Relaxed crystal structures

ScNi4Al3 (R-3m), relaxed in r2SCAN:
{"group": "R-3m", "cell": {"a": 4.137, "c": 20.515}, "sites": [["Sc", "3a", 0, 0, 0], ["Ni", "6c", 0, 0, 0.1275], ["Ni", "6c", 0, 0, 0.3804], ["Al", "3b", 0, 0, 0.5], ["Al", "6c", 0, 0, 0.2476]]}

Ni4SeS3 (P-6m2), relaxed in r2SCAN:
{"group": "P-6m2", "cell": {"a": 3.514, "c": 10.899}, "sites": [["Se", "1c", "1/3", "2/3", 0], ["Ni", "2g", 0, 0, 0.1336], ["Ni", "2g", 0, 0, 0.3777], ["S", "2i", "2/3", "1/3", 0.2546], ["S", "1d", "1/3", "2/3", 0.5]]}

Co3Ni4Ge (R-3m), relaxed in r2SCAN:
{"group": "R-3m", "cell": {"a": 4.957, "c": 12.283}, "sites": [["Ge", "3a", 0, 0, 0], ["Co", "9e", 0.5, 0, 0], ["Ni", "3b", 0, 0, 0.5], ["Ni", "9d", 0.5, 0, 0.5]]}

Co3Ni4Pd (R-3m), relaxed in r2SCAN:
{"group": "R-3m", "cell": {"a": 5.036, "c": 12.303}, "sites": [["Pd", "3a", 0, 0, 0], ["Co", "9e", 0.5, 0, 0], ["Ni", "3b", 0, 0, 0.5], ["Ni", "9d", 0.5, 0, 0.5]]}

Co3Ni4Pt (P4/mmm), relaxed in r2SCAN:
{"group": "P4/mmm", "cell": {"a": 3.533, "c": 7.27}, "sites": [["Pt", "1a", 0, 0, 0], ["Co", "1c", 0.5, 0.5, 0], ["Co", "1b", 0, 0, 0.5], ["Co", "1d", 0.5, 0.5, 0.5], ["Ni", "4i", 0, 0.5, 0.2597]]}

Co3Ni4Cu (R-3m), relaxed in r2SCAN:
{"group": "R-3m", "cell": {"a": 2.468, "c": 48.67}, "sites": [["Cu", "3a", 0, 0, 0], ["Co", "3b", 0, 0, 0.5], ["Co", "6c", 0, 0, 0.1251], ["Ni", "6c", 0, 0, 0.2497], ["Ni", "6c", 0, 0, 0.3757]]}

Co3Ni4Cu (P4/mmm), relaxed in r2SCAN:
{"group": "P4/mmm", "cell": {"a": 2.452, "c": 14.229}, "sites": [["Cu", "1a", 0, 0, 0], ["Ni", "2h", 0.5, 0.5, 0.1279], ["Co", "2g", 0, 0, 0.2489], ["Ni", "2h", 0.5, 0.5, 0.3745], ["Co", "1b", 0, 0, 0.5]]}

Co3Ni4Pt (P4/mmm), relaxed in r2SCAN:
{"group": "P4/mmm", "cell": {"a": 5, "c": 3.635}, "sites": [["Pt", "1a", 0, 0, 0], ["Co", "1c", 0.5, 0.5, 0], ["Co", "2f", 0, 0.5, 0], ["Ni", "4k", 0.2558, 0.2558, 0.5]]}

Co3Ni4Pt (P4/mmm), relaxed in LDA:
{"group": "P4/mmm", "cell": {"a": 4.952, "c": 3.502}, "sites": [["Pt", "1a", 0, 0, 0], ["Co", "1c", 0.5, 0.5, 0], ["Co", "2f", 0, 0.5, 0], ["Ni", "4k", 0.2588, 0.2588, 0.5]]}

Co3Ni4Pt (P-6m2), relaxed in r2SCAN:
{"group": "P-6m2", "cell": {"a": 5.063, "c": 4.087}, "sites": [["Pt", "1c", "1/3", "2/3", 0], ["Co", "3j", 0.8338, 0.1662, 0], ["Ni", "1f", "2/3", "1/3", 0.5], ["Ni", "3k", 0.1621, 0.8379, 0.5]]}

Co3Ni4Pt (Pmmm), relaxed in r2SCAN:
{"group": "Pmmm", "cell": {"a": 3.577, "b": 3.662, "c": 6.94}, "sites": [["Pt", "1a", 0, 0, 0], ["Co", "1f", 0.5, 0.5, 0], ["Ni", "1c", 0, 0, 0.5], ["Ni", "1h", 0.5, 0.5, 0.5], ["Co", "2r", 0, 0.5, 0.2589], ["Ni", "2s", 0.5, 0, 0.2608]]}

Co3Ni4Pt (Amm2), relaxed in r2SCAN:
{"group": "Amm2", "cell": {"a": 4.091, "b": 5.019, "c": 8.829}, "sites": [["Pt", "2a", 0, 0, 0.3333], ["Co", "2a", 0, 0, 0.8331], ["Ni", "4d", 0, 0.2501, 0.583], ["Co", "2b", 0.5, 0, 0.6726], ["Co", "2b", 0.5, 0, 0.1656], ["Ni", "4e", 0.5, 0.2571, 0.4248]]}

Co3Ni4Pt (Pmmm), relaxed in r2SCAN:
{"group": "Pmmm", "cell": {"a": 3.641, "b": 3.642, "c": 6.851}, "sites": [["Co", "1a", 0, 0, 0], ["Co", "2s", 0.5, 0, 0.2338], ["Ni", "1c", 0, 0, 0.5], ["Ni", "1f", 0.5, 0.5, 0], ["Ni", "2r", 0, 0.5, 0.2392], ["Pt", "1h", 0.5, 0.5, 0.5]]}
